Relaxed point defects in ThSnBr6 (P-6)

Each is one defect in a periodic cell, named by the atoms that it adds and removes. Nearby atoms may have rearranged, and its site needn't be the most stable one. Unless it was free, the lattice is the bulk crystal's, which may come from another functional.

In in place of one Sn atom (Br36InSn5Th6, charge +1), loosely relaxed in r2SCAN+rVV10:
48
Lattice="3.9528 -6.8464 8.9242 -7.9056 0 8.9242 -3.9528 -6.8464 -8.9242" pbc="T T T"
Br -6.68 -6.321 -4.466
Br -3.002 -9.536 -4.357
Br -1.263 -7.473 -2.298
Br -4.655 -4.254 -2.293
Br -5.923 -8.734 -2.132
Br -3.015 -9.415 -0.022
Th -0.005 -9.054 0.013
Br -2.094 -4.727 -0.038
Th -3.88 -2.318 0.013
Br -6.817 -6.272 0.223
Sn -3.961 -11.41 2.165
Br -0.811 -10.983 2.209
Br -5.896 -8.897 2.201
Br -9.293 -7.648 2.231
In -7.908 -4.559 2.211
Br -4.543 -4.23 2.233
Br -1.331 -7.454 2.266
Br -1.836 -1.971 2.261
Sn 0.002 -4.565 2.386
Br -6.772 -6.27 4.182
Br -9.943 -4.692 4.182
Br -6.998 -2.743 4.181
Th -7.91 -9.153 4.446
Th -0.017 -9.108 4.448
Br -6.079 -11.585 4.456
Br -3.045 -9.476 4.465
Th -3.921 -2.28 4.455
Br 1.164 -6.329 4.565
Br -2.098 -4.683 4.567
Sn -3.929 -11.416 6.517
Br 2.065 -8.871 6.627
Br -5.86 -8.754 6.638
Br -4.757 -4.209 6.626
Br -5.309 -0.694 6.63
Br -8.556 -11.05 6.791
Br -1.329 -7.606 6.794
Sn -7.903 -4.574 6.812
Sn 0.019 -4.578 6.804
Br 1.268 -6.38 8.908
Br -6.72 -6.299 8.889
Br -2.194 -4.752 8.903
Br -6.997 -2.677 8.887
Th -4.017 -2.327 8.933
Br -3.013 -9.614 9.146
Br -5.979 -11.506 9.153
Br -1.2 -7.505 11.135
Br -5.926 -8.669 11.153
Br -4.737 -4.272 11.181
